Relaxed surfaces of CdAgAlTe3 (I-42d)

Miller indices refer to the conventional cell with roughly a = 6.4 Å, c = 37.3 Å. A slab's termination, or an adsorbate's site, needn't be the most stable one. Unless it was free, the lattice is the bulk crystal's, which may come from another functional.

A (106) slab (20 Ag, 20 Al, 20 Cd and 60 Te atoms), relaxed in r2SCAN with the first 24 atoms held:
120
Lattice="6.4305 0 0 0 53.7008 0 0 0 23.6607" pbc="T T F"
Te 1.681 23.727 11.673
Te 1.706 37.134 11.69
Ag 0 3.614 11.841
Te 1.608 5.912 11.762
Al 0 8.02 11.769
Te 1.509 10.178 11.792
Cd 0 12.554 11.83
Ag 0 17.04 11.841
Te 1.706 19.267 11.83
Ag 0 21.494 11.82
Cd 0 25.98 11.83
Ag 0 34.919 11.82
Cd 0 39.405 11.83
Te 1.509 46.117 11.83
Al 0 48.295 11.769
Te 1.534 50.435 11.81
Cd 0 52.83 11.83
Te 1.509 28.356 11.868
Al 0 30.514 11.892
Te 1.608 32.622 11.899
Te 1.534 41.799 11.851
Al 0 43.939 11.892
Te 1.706 1.4 11.97
Te 1.681 14.807 11.988
Te 1.597 10.536 6.862
Te 1.893 28.417 6.972
Te 1.774 41.914 6.985
Te 1.772 46.521 6.976
Te 1.502 50.76 6.969
Te 1.541 33.043 7.112
Te 1.484 1.286 7.243
Te 1.614 14.706 7.228
Te 2.012 5.939 7.318
Te 1.861 23.875 7.26
Te 1.873 19.357 7.379
Te 1.762 37.233 7.427
Al 0.447 12.515 7.919
Ag 0.567 26.221 7.927
Cd 0.515 30.527 7.939
Ag 0.553 39.693 7.949
Ag 0.631 8.263 7.989
Cd 0.452 17.119 8.047
Ag 0.526 21.667 8.046
Cd 0.563 44.173 7.958
Al 0.362 52.83 8.018
Cd 0.446 3.856 8.114
Al 0.474 35.084 8.124
Al 0.842 48.538 8.239
Ag 2.841 10.219 9.318
Al 3.167 23.755 9.445
Cd 3.12 28.176 9.45
Ag 3.038 32.68 9.44
Cd 3.115 41.754 9.391
Ag 3.021 46.199 9.441
Ag 2.875 50.247 9.371
Cd 3.19 1.356 9.54
Te 4.828 12.423 9.473
Al 3.299 37.257 9.549
Te 4.736 52.642 9.521
Al 3.216 6.023 9.622
Te 4.831 8.093 9.633
Cd 3.221 14.794 9.606
Al 3.176 19.419 9.614
Te 4.704 21.571 9.599
Te 4.778 25.884 9.555
Te 4.751 35.031 9.552
Te 4.747 39.435 9.557
Te 5.02 48.357 9.552
Te 4.646 3.738 9.719
Te 4.682 17.215 9.681
Te 4.866 30.568 9.769
Te 4.857 44.031 9.782
Te 4.866 7.966 13.892
Te 4.646 34.796 13.942
Te 4.857 48.204 13.879
Al 3.176 19.115 14.046
Te 4.682 21.319 13.98
Te 4.831 30.44 14.028
Al 3.216 32.511 14.039
Al 3.299 1.277 14.111
Te 4.751 3.503 14.109
Te 4.778 12.65 14.106
Te 4.704 16.963 14.061
Cd 3.221 23.74 14.055
Cd 3.19 37.178 14.12
Te 4.736 39.593 14.14
Te 5.02 43.878 14.109
Te 4.747 52.799 14.103
Ag 3.038 5.854 14.221
Cd 3.12 10.358 14.211
Al 3.167 14.779 14.216
Te 4.828 26.111 14.187
Ag 3.021 46.036 14.219
Ag 2.841 28.315 14.343
Ag 2.875 41.988 14.29
Cd 3.115 50.481 14.27
Al 0.842 43.697 15.422
Al 0.474 3.45 15.537
Cd 0.446 34.677 15.547
Ag 0.526 16.867 15.615
Cd 0.452 21.415 15.613
Al 0.362 39.405 15.642
Cd 0.515 8.007 15.722
Ag 0.567 12.313 15.734
Al 0.447 26.019 15.742
Ag 0.631 30.271 15.672
Cd 0.563 48.061 15.703
Ag 0.553 52.541 15.712
Te 1.762 1.301 16.234
Te 1.873 19.176 16.282
Te 2.012 32.594 16.343
Te 1.861 14.659 16.4
Te 1.614 23.828 16.432
Te 1.484 37.248 16.418
Te 1.541 5.491 16.549
Te 1.893 10.117 16.689
Te 1.502 41.475 16.692
Te 1.772 45.714 16.685
Te 1.774 50.32 16.675
Te 1.597 27.998 16.798
